Relaxed point defects in Zr3N4 (I-43d)

Each is one defect in a periodic cell, named by the atoms that it adds and removes. Nearby atoms may have rearranged, and its site needn't be the most stable one. Unless it was free, the lattice is the bulk crystal's, which may come from another functional.

One interstitial Mn atom (MnN32Zr24, charge +3, atomic moments summing to 3.5 μB), loosely relaxed in r2SCAN:
57
Lattice="-6.7775 -6.7775 0 -6.7775 0 -6.7775 0 -6.7775 -6.7775" pbc="T T T"
N -13.152 -13.082 -13.126
N -8.866 -8.066 -12.208
Zr -9.318 -10.185 -11.881
Mn -7.617 -6.775 -11.863
N -11.381 -11.383 -11.412
Zr -6.648 -4.794 -10.862
N -7.19 -9.76 -10.621
N -6.373 -7.248 -10.602
Zr -11.82 -9.176 -10.132
Zr -8.611 -7.807 -9.89
N -9.722 -9.705 -9.709
N -10.642 -7.229 -9.688
N -3.866 -7.235 -9.738
Zr -10.224 -11.825 -9.448
N -7.992 -12.263 -9.021
N -8.059 -5.539 -8.905
N -5.535 -4.623 -8.942
Zr -7.538 -10.166 -8.472
Zr -5.949 -6.802 -8.488
Zr -7.728 -3.385 -8.471
N -5.527 -8.918 -8.05
N -12.313 -8.927 -8.007
N -7.991 -8.066 -7.927
Zr -3.416 -8.456 -7.65
Zr -10.224 -8.502 -7.498
N -3.864 -6.322 -7.258
N -9.723 -10.622 -7.238
N -10.643 -6.315 -7.209
N -9.716 -3.81 -7.227
Zr -1.832 -5.74 -7.06
Zr -5.074 -10.982 -6.781
Zr -8.478 -5.94 -6.773
Zr -5.045 -4.373 -6.816
N -7.25 -3.933 -6.369
N -7.19 -10.568 -6.325
N -6.303 -6.334 -6.343
Zr -6.647 -1.981 -6.086
Zr -6.772 -8.452 -5.927
N -4.6 -8.891 -5.545
N -8.944 -8.015 -5.533
N -4.603 -2.169 -5.536
Zr -11.023 -6.776 -5.085
Zr -4.211 -6.776 -5.084
Zr -2.541 -3.364 -5.066
N -2.09 -5.484 -4.737
N -8.945 -5.536 -4.636
N -4.601 -4.66 -4.626
Zr -6.772 -5.098 -4.242
N -7.249 -9.619 -3.799
N -6.304 -7.216 -3.827
Zr -8.478 -7.612 -3.397
Zr -5.072 -2.569 -3.389
N -2.938 -2.964 -2.943
Zr -3.416 -5.095 -2.521
N -5.526 -4.632 -2.121
Zr -5.948 -6.747 -1.682
N -1.283 -1.232 -1.265

One interstitial Mn atom (MnN32Zr24, charge +1, atomic moments summing to 3.6 μB), loosely relaxed in r2SCAN:
57
Lattice="-6.7775 -6.7775 0 -6.7775 0 -6.7775 0 -6.7775 -6.7775" pbc="T T T"
N -13.117 -13.174 -13.16
N -8.93 -8.091 -12.233
Zr -9.327 -10.161 -11.874
Mn -7.665 -6.766 -11.849
N -11.396 -11.383 -11.398
Zr -6.665 -4.852 -10.816
N -7.19 -9.729 -10.592
N -6.338 -7.133 -10.537
Zr -11.837 -9.186 -10.127
Zr -8.585 -7.819 -9.949
N -9.728 -9.709 -9.697
N -10.631 -7.222 -9.691
N -3.845 -7.217 -9.722
Zr -10.2 -11.815 -9.412
N -7.996 -12.253 -8.999
N -8.063 -5.518 -8.875
N -5.529 -4.619 -8.901
Zr -7.548 -10.158 -8.458
Zr -5.939 -6.796 -8.471
Zr -7.724 -3.379 -8.461
N -12.309 -8.912 -8.018
N -5.523 -8.914 -8.033
N -7.998 -8.058 -7.923
Zr -3.405 -8.44 -7.619
Zr -10.205 -8.486 -7.505
N -9.73 -10.594 -7.218
N -10.624 -6.308 -7.2
N -3.854 -6.304 -7.23
N -9.729 -3.8 -7.217
Zr -1.807 -5.709 -6.974
Zr -5.077 -10.976 -6.766
Zr -8.477 -5.925 -6.751
Zr -5.063 -4.345 -6.791
N -7.253 -3.912 -6.352
N -7.192 -10.578 -6.324
N -6.309 -6.322 -6.311
Zr -6.663 -1.899 -6.102
Zr -6.783 -8.447 -5.92
N -4.635 -8.894 -5.533
N -8.942 -8.003 -5.527
N -4.619 -2.15 -5.521
Zr -11.053 -6.767 -5.073
Zr -4.219 -6.765 -5.073
Zr -2.548 -3.366 -5.037
N -2.152 -5.438 -4.689
N -8.943 -5.527 -4.617
N -4.634 -4.637 -4.608
Zr -6.784 -5.083 -4.222
N -7.251 -9.616 -3.788
N -6.307 -7.208 -3.83
Zr -8.476 -7.604 -3.394
Zr -5.073 -2.551 -3.374
N -2.95 -2.948 -2.921
Zr -3.398 -5.085 -2.523
N -5.519 -4.617 -2.11
Zr -5.94 -6.736 -1.669
N -1.288 -1.238 -1.268

One interstitial Mn atom (MnN32Zr24, charge -1, atomic moments summing to 1.9 μB), loosely relaxed in r2SCAN:
57
Lattice="-6.7775 -6.7775 0 -6.7775 0 -6.7775 0 -6.7775 -6.7775" pbc="T T T"
N -13.116 -13.161 -13.144
N -8.985 -8.167 -12.278
Zr -9.337 -10.197 -11.889
Mn -7.837 -6.775 -11.863
N -11.39 -11.399 -11.412
Zr -6.707 -4.929 -10.847
N -7.191 -9.739 -10.606
N -6.339 -7.167 -10.581
Zr -11.848 -9.229 -10.155
Zr -8.493 -7.894 -9.981
N -9.738 -9.752 -9.71
N -10.591 -7.251 -9.716
N -3.85 -7.23 -9.732
Zr -10.197 -11.848 -9.389
N -7.964 -12.279 -9.026
N -8.043 -5.523 -8.885
N -5.527 -4.629 -8.908
Zr -7.522 -10.165 -8.474
Zr -5.937 -6.793 -8.496
Zr -7.684 -3.387 -8.474
N -12.305 -8.923 -8.039
N -5.512 -8.924 -8.041
N -7.965 -8.05 -7.922
Zr -10.198 -8.48 -7.558
Zr -3.381 -8.44 -7.613
N -9.738 -10.575 -7.238
N -10.627 -6.321 -7.215
N -3.813 -6.299 -7.232
N -9.725 -3.833 -7.244
Zr -1.715 -5.656 -6.968
Zr -5.056 -11.009 -6.777
Zr -8.469 -5.938 -6.762
Zr -5.07 -4.321 -6.792
N -7.252 -3.92 -6.358
N -7.19 -10.589 -6.342
N -6.297 -6.326 -6.325
Zr -6.706 -1.844 -6.1
Zr -6.772 -8.457 -5.94
N -4.651 -8.917 -5.54
N -8.928 -7.995 -5.549
N -4.612 -2.151 -5.534
Zr -11.08 -6.775 -5.085
Zr -4.188 -6.775 -5.085
Zr -2.559 -3.353 -5.058
N -2.207 -5.383 -4.67
N -8.927 -5.555 -4.621
N -4.65 -4.633 -4.629
Zr -6.771 -5.093 -4.23
N -7.252 -9.63 -3.812
N -6.297 -7.224 -3.844
Zr -8.469 -7.613 -3.409
Zr -5.058 -2.541 -3.392
N -2.949 -2.94 -2.926
Zr -3.38 -5.111 -2.556
N -5.511 -4.627 -2.127
Zr -5.936 -6.759 -1.673
N -1.267 -1.251 -1.285

One interstitial Mn atom (MnN32Zr24, charge -3), loosely relaxed in r2SCAN:
57
Lattice="-6.7775 -6.7775 0 -6.7775 0 -6.7775 0 -6.7775 -6.7775" pbc="T T T"
N -13.085 -13.196 -13.194
N -8.958 -8.125 -12.271
Zr -9.32 -10.165 -11.893
Mn -7.653 -6.775 -11.862
N -11.448 -11.416 -11.402
Zr -6.784 -4.905 -10.777
N -7.19 -9.745 -10.601
N -6.307 -7.133 -10.531
Zr -11.843 -9.216 -10.166
Zr -8.459 -7.889 -10.026
N -9.754 -9.77 -9.726
N -10.574 -7.253 -9.718
N -3.836 -7.238 -9.726
Zr -10.191 -11.859 -9.387
N -7.978 -12.272 -9.041
N -8.047 -5.528 -8.864
N -5.534 -4.63 -8.874
Zr -7.541 -10.165 -8.473
Zr -5.95 -6.804 -8.492
Zr -7.657 -3.386 -8.473
N -12.311 -8.92 -8.074
N -5.512 -8.928 -8.034
N -7.978 -8.057 -7.906
Zr -10.191 -8.468 -7.56
Zr -3.379 -8.443 -7.634
N -9.755 -10.557 -7.22
N -10.614 -6.312 -7.222
N -3.797 -6.296 -7.229
N -9.741 -3.818 -7.249
Zr -1.682 -5.661 -6.922
Zr -5.073 -11.009 -6.765
Zr -5.066 -4.334 -6.783
Zr -8.471 -5.943 -6.738
N -7.191 -10.583 -6.345
N -6.278 -6.332 -6.31
N -7.282 -3.979 -6.331
Zr -6.784 -1.869 -6.17
Zr -6.772 -8.456 -5.932
N -8.957 -7.991 -5.555
N -4.638 -8.921 -5.542
N -4.671 -2.135 -5.546
Zr -11.123 -6.776 -5.086
Zr -4.138 -6.776 -5.085
Zr -2.542 -3.385 -5.052
N -2.18 -5.426 -4.677
N -8.958 -5.559 -4.615
N -4.638 -4.632 -4.628
Zr -6.773 -5.096 -4.237
N -6.278 -7.219 -3.86
N -7.281 -9.572 -3.838
Zr -8.47 -7.608 -3.432
Zr -5.071 -2.542 -3.405
N -2.964 -2.954 -2.919
Zr -3.379 -5.106 -2.535
N -5.512 -4.621 -2.137
Zr -5.95 -6.745 -1.679
N -1.27 -1.245 -1.306

One interstitial Mn atom (MnN32Zr24, charge +5, atomic moments summing to 1.8 μB), loosely relaxed in r2SCAN:
57
Lattice="-6.7775 -6.7775 0 -6.7775 0 -6.7775 0 -6.7775 -6.7775" pbc="T T T"
N -13.267 -13.154 -13.115
N -8.768 -8.062 -12.205
Zr -9.301 -10.197 -11.883
Mn -7.654 -6.775 -11.862
N -11.376 -11.393 -11.431
Zr -6.618 -4.756 -10.863
N -7.168 -9.762 -10.62
N -6.489 -7.175 -10.61
Zr -11.802 -9.164 -10.128
Zr -8.627 -7.801 -9.836
N -9.715 -9.704 -9.717
N -10.641 -7.214 -9.706
N -3.903 -7.24 -9.748
Zr -10.241 -11.818 -9.466
N -7.99 -12.266 -9.04
N -8.076 -5.538 -8.892
N -5.531 -4.626 -8.946
Zr -7.531 -10.167 -8.472
Zr -5.954 -6.798 -8.46
Zr -7.733 -3.387 -8.472
N -5.535 -8.908 -8.068
N -12.309 -8.924 -8.003
N -7.99 -8.064 -7.909
Zr -3.427 -8.459 -7.675
Zr -10.242 -8.507 -7.481
N -9.717 -10.622 -7.228
N -10.68 -6.308 -7.199
N -3.864 -6.334 -7.24
N -9.712 -3.799 -7.225
Zr -1.849 -5.747 -7.114
Zr -5.059 -10.952 -6.785
Zr -8.48 -5.944 -6.782
Zr -5.028 -4.385 -6.821
N -7.247 -3.945 -6.371
N -7.169 -10.566 -6.324
N -6.302 -6.338 -6.337
Zr -6.617 -2.019 -6.085
Zr -6.775 -8.458 -5.915
N -4.571 -8.885 -5.553
N -8.948 -8.02 -5.528
N -4.598 -2.158 -5.517
Zr -10.976 -6.777 -5.086
Zr -4.263 -6.777 -5.085
Zr -2.524 -3.352 -5.061
N -1.991 -5.488 -4.743
N -8.949 -5.531 -4.643
N -4.571 -4.668 -4.619
Zr -6.777 -5.093 -4.255
N -7.246 -9.606 -3.797
N -6.302 -7.213 -3.832
Zr -8.481 -7.607 -3.389
Zr -5.055 -2.598 -3.386
N -2.934 -2.974 -2.942
Zr -3.426 -5.09 -2.495
N -5.533 -4.642 -2.104
Zr -5.954 -6.75 -1.709
N -1.299 -1.235 -1.278

One interstitial Mn atom (MnN32Zr24, charge -2, atomic moments summing to 1 μB), loosely relaxed in r2SCAN:
57
Lattice="-6.7775 -6.7775 0 -6.7775 0 -6.7775 0 -6.7775 -6.7775" pbc="T T T"
N -13.115 -13.171 -13.16
N -8.959 -8.173 -12.258
Zr -9.35 -10.193 -11.887
Mn -7.801 -6.775 -11.863
N -11.415 -11.409 -11.411
Zr -6.724 -4.925 -10.819
N -7.179 -9.75 -10.598
N -6.338 -7.157 -10.565
Zr -11.851 -9.218 -10.163
Zr -8.488 -7.928 -10.002
N -9.77 -9.775 -9.723
N -10.581 -7.254 -9.713
N -3.847 -7.227 -9.738
Zr -10.197 -11.851 -9.38
N -7.963 -12.278 -9.042
N -8.047 -5.522 -8.876
N -5.535 -4.633 -8.893
Zr -7.513 -10.165 -8.474
Zr -5.945 -6.801 -8.494
Zr -7.669 -3.387 -8.474
N -12.313 -8.918 -8.053
N -5.505 -8.922 -8.039
N -7.964 -8.051 -7.906
Zr -10.199 -8.477 -7.567
Zr -3.377 -8.446 -7.622
N -9.735 -3.83 -7.254
N -9.77 -10.552 -7.224
N -10.625 -6.323 -7.209
N -3.803 -6.296 -7.234
Zr -1.71 -5.622 -6.946
Zr -5.064 -11.011 -6.774
Zr -8.466 -5.944 -6.754
Zr -5.073 -4.332 -6.783
N -7.257 -3.933 -6.351
N -7.178 -10.578 -6.35
N -6.285 -6.326 -6.319
Zr -6.723 -1.847 -6.128
Zr -6.772 -8.453 -5.941
N -4.638 -8.917 -5.54
N -8.93 -7.994 -5.549
N -4.637 -2.141 -5.535
Zr -11.09 -6.775 -5.085
Zr -4.158 -6.775 -5.085
Zr -2.572 -3.357 -5.06
N -2.182 -5.377 -4.689
N -8.93 -5.556 -4.622
N -4.638 -4.633 -4.629
Zr -6.772 -5.097 -4.229
N -6.285 -7.223 -3.851
N -7.257 -9.617 -3.819
Zr -8.467 -7.606 -3.417
Zr -5.065 -2.539 -3.395
N -2.958 -2.942 -2.915
Zr -3.376 -5.104 -2.548
N -5.504 -4.63 -2.13
Zr -5.945 -6.751 -1.675
N -1.27 -1.253 -1.294

One interstitial Mn atom (MnN32Zr24, atomic moments summing to 2.8 μB), loosely relaxed in r2SCAN:
57
Lattice="-6.7775 -6.7775 0 -6.7775 0 -6.7775 0 -6.7775 -6.7775" pbc="T T T"
N -13.131 -13.194 -13.169
N -8.941 -8.112 -12.258
Zr -9.327 -10.173 -11.881
Mn -7.715 -6.764 -11.848
N -11.394 -11.392 -11.409
Zr -6.668 -4.88 -10.813
N -7.193 -9.72 -10.588
N -6.353 -7.112 -10.528
Zr -11.854 -9.195 -10.13
Zr -8.562 -7.846 -9.955
N -9.736 -9.726 -9.703
N -10.62 -7.234 -9.694
N -3.849 -7.22 -9.722
Zr -10.2 -11.826 -9.398
N -7.99 -12.251 -8.998
N -8.066 -5.508 -8.861
N -5.527 -4.612 -8.894
Zr -7.529 -10.153 -8.461
Zr -5.941 -6.78 -8.483
Zr -7.703 -3.376 -8.46
N -12.304 -8.917 -8.027
N -5.517 -8.916 -8.028
N -7.99 -8.056 -7.92
Zr -3.393 -8.437 -7.607
Zr -10.199 -8.481 -7.521
N -9.735 -10.582 -7.216
N -10.626 -6.31 -7.197
N -3.843 -6.295 -7.225
N -9.733 -3.805 -7.222
Zr -1.785 -5.685 -6.962
Zr -5.069 -10.994 -6.771
Zr -5.076 -4.335 -6.79
Zr -8.474 -5.925 -6.746
N -7.193 -10.587 -6.333
N -6.305 -6.322 -6.306
N -7.262 -3.919 -6.345
Zr -6.667 -1.871 -6.107
Zr -6.776 -8.447 -5.922
N -4.639 -8.895 -5.527
N -8.937 -7.996 -5.532
N -4.616 -2.138 -5.51
Zr -11.055 -6.765 -5.071
Zr -4.214 -6.766 -5.071
Zr -2.549 -3.358 -5.038
N -2.164 -5.418 -4.661
N -8.938 -5.534 -4.608
N -4.64 -4.635 -4.615
Zr -6.778 -5.082 -4.22
N -7.262 -9.61 -3.797
N -6.305 -7.207 -3.836
Zr -8.473 -7.605 -3.394
Zr -5.07 -2.535 -3.372
N -2.957 -2.947 -2.919
Zr -3.394 -5.092 -2.534
N -5.517 -4.613 -2.114
Zr -5.941 -6.749 -1.659
N -1.288 -1.245 -1.28

One interstitial Mn atom (MnN32Zr24, charge +2, atomic moments summing to 4.4 μB), loosely relaxed in r2SCAN:
57
Lattice="-6.7775 -6.7775 0 -6.7775 0 -6.7775 0 -6.7775 -6.7775" pbc="T T T"
N -13.139 -13.116 -13.172
N -8.891 -8.071 -12.273
Zr -9.324 -10.153 -11.876
Mn -7.622 -6.761 -11.852
N -11.391 -11.374 -11.403
Zr -6.658 -4.809 -10.826
N -7.195 -9.736 -10.605
N -6.36 -7.186 -10.533
Zr -11.823 -9.173 -10.127
Zr -8.599 -7.784 -9.908
N -9.724 -9.694 -9.702
N -10.64 -7.216 -9.682
N -3.854 -7.213 -9.731
Zr -10.218 -11.811 -9.434
N -8.002 -12.25 -8.999
N -8.061 -5.515 -8.875
N -5.533 -4.608 -8.923
Zr -7.553 -10.154 -8.46
Zr -5.936 -6.787 -8.463
Zr -7.728 -3.373 -8.46
N -12.31 -8.914 -8.006
N -5.528 -8.906 -8.03
N -8.002 -8.053 -7.929
Zr -3.408 -8.447 -7.625
Zr -10.22 -8.485 -7.491
N -9.728 -10.604 -7.221
N -10.633 -6.307 -7.196
N -3.863 -6.304 -7.244
N -9.73 -3.803 -7.219
Zr -1.822 -5.736 -7.021
Zr -5.085 -10.981 -6.773
Zr -8.483 -5.922 -6.754
Zr -5.051 -4.349 -6.8
N -7.253 -3.914 -6.359
N -7.197 -10.565 -6.317
N -6.31 -6.319 -6.319
Zr -6.659 -1.94 -6.102
Zr -6.783 -8.447 -5.919
N -4.619 -8.881 -5.528
N -8.944 -8.006 -5.524
N -4.614 -2.149 -5.524
Zr -11.042 -6.762 -5.076
Zr -4.219 -6.762 -5.075
Zr -2.546 -3.367 -5.046
N -2.113 -5.45 -4.656
N -8.944 -5.517 -4.625
N -4.618 -4.642 -4.622
Zr -6.782 -5.078 -4.229
N -7.25 -9.611 -3.786
N -6.309 -7.205 -3.83
Zr -8.482 -7.601 -3.398
Zr -5.08 -2.541 -3.376
N -2.95 -2.941 -2.926
Zr -3.406 -5.073 -2.524
N -5.527 -4.616 -2.12
Zr -5.937 -6.735 -1.688
N -1.285 -1.229 -1.275

One interstitial Mn atom (MnN32Zr24, charge +4, atomic moments summing to 0.9 μB), loosely relaxed in r2SCAN:
57
Lattice="-6.7775 -6.7775 0 -6.7775 0 -6.7775 0 -6.7775 -6.7775" pbc="T T T"
N -13.258 -13.169 -13.037
N -8.859 -8.095 -12.21
Zr -9.324 -10.21 -11.877
Mn -7.873 -6.761 -11.853
N -11.369 -11.366 -11.418
Zr -6.61 -4.795 -10.9
N -6.479 -7.131 -10.668
N -7.172 -9.73 -10.606
Zr -11.819 -9.163 -10.115
Zr -8.58 -7.832 -9.851
N -9.716 -9.707 -9.701
N -10.619 -7.216 -9.698
N -3.901 -7.23 -9.736
Zr -10.232 -11.815 -9.438
N -7.973 -12.25 -9.032
N -8.063 -5.531 -8.876
N -5.534 -4.615 -8.942
Zr -7.52 -10.149 -8.465
Zr -5.972 -6.783 -8.482
Zr -7.715 -3.371 -8.463
N -5.527 -8.896 -8.052
N -12.311 -8.907 -7.985
N -7.972 -8.049 -7.893
Zr -3.407 -8.424 -7.653
Zr -10.231 -8.485 -7.489
N -9.715 -10.593 -7.225
N -10.678 -6.293 -7.19
N -3.842 -6.306 -7.228
N -9.71 -3.792 -7.222
Zr -1.804 -5.69 -7.074
Zr -5.049 -10.94 -6.786
Zr -8.476 -5.934 -6.765
Zr -5.04 -4.359 -6.812
N -7.24 -3.908 -6.351
N -7.172 -10.57 -6.322
N -6.296 -6.321 -6.33
Zr -6.609 -1.95 -6.025
Zr -6.771 -8.444 -5.915
N -4.595 -8.879 -5.543
N -8.941 -7.999 -5.527
N -4.59 -2.158 -5.508
Zr -11.021 -6.762 -5.075
Zr -4.272 -6.762 -5.074
Zr -2.545 -3.314 -5.05
N -2.082 -5.429 -4.714
N -8.942 -5.525 -4.622
N -4.595 -4.645 -4.605
Zr -6.772 -5.078 -4.234
N -7.241 -9.614 -3.798
N -6.296 -7.2 -3.819
Zr -8.476 -7.589 -3.384
Zr -5.049 -2.582 -3.363
N -2.934 -2.954 -2.927
Zr -3.407 -5.098 -2.494
N -5.527 -4.626 -2.096
Zr -5.972 -6.74 -1.666
N -1.287 -1.213 -1.273
